Relaxed structures: P63/mmc Ti2AlN(0001) on Fm-3m NbN(100)

6 cells of Ti2AlN(0001) on 5 of NbN(100), with [11-20] along [011]; the film is strained by +4.7% and +0.7% in the plane and −1.3% along its normal. The learned potential PET-MAD placed the film on the substrate, for up to three pairs of terminations. DFT then relaxed up to 6 Å on each side of the interface, with the rest of the substrate held and the rest of the film rigid, and the same atoms of each slab alone.

The strained slab of P63/mmc Ti2AlN(0001) alone (12 Al, 12 N and 24 Ti atoms), relaxed in r2SCAN+rVV10:
48
Lattice="3.1143 0 0 0 15.5714 0 0 0 25.6" pbc="T T F"
Ti 1.547 0.743 7.231
Ti 3.104 3.339 7.231
Ti 1.547 5.934 7.231
Ti 3.104 8.529 7.231
Ti 1.547 11.124 7.231
Ti 3.104 13.72 7.231
N 3.104 1.609 8.323
N 1.547 4.204 8.323
N 3.104 6.799 8.323
N 1.547 9.394 8.323
N 3.104 11.989 8.323
N 1.547 14.585 8.323
Ti 1.547 2.476 9.464
Ti 3.104 5.071 9.464
Ti 1.547 7.666 9.464
Ti 3.104 10.261 9.464
Ti 1.547 12.857 9.464
Ti 3.104 15.452 9.464
Al 1.547 0.718 11.683
Al 3.104 3.313 11.683
Al 1.547 5.908 11.683
Al 3.104 8.503 11.683
Al 1.547 11.099 11.683
Al 3.104 13.694 11.683
Ti 1.547 2.461 13.867
Ti 3.105 5.056 13.867
Ti 1.547 7.651 13.867
Ti 3.105 10.246 13.867
Ti 1.547 12.842 13.867
Ti 3.105 15.437 13.867
N 3.106 1.599 14.991
N 1.549 4.195 14.991
N 3.106 6.79 14.991
N 1.549 9.385 14.991
N 3.106 11.98 14.991
N 1.549 14.576 14.991
Ti 1.551 0.736 16.136
Ti 3.108 3.331 16.136
Ti 1.551 5.926 16.136
Ti 3.108 8.521 16.136
Ti 1.551 11.117 16.136
Ti 3.108 13.712 16.136
Al 1.559 2.494 18.343
Al 0.002 5.089 18.343
Al 1.559 7.685 18.343
Al 0.002 10.28 18.343
Al 1.559 12.875 18.343
Al 0.002 15.47 18.343
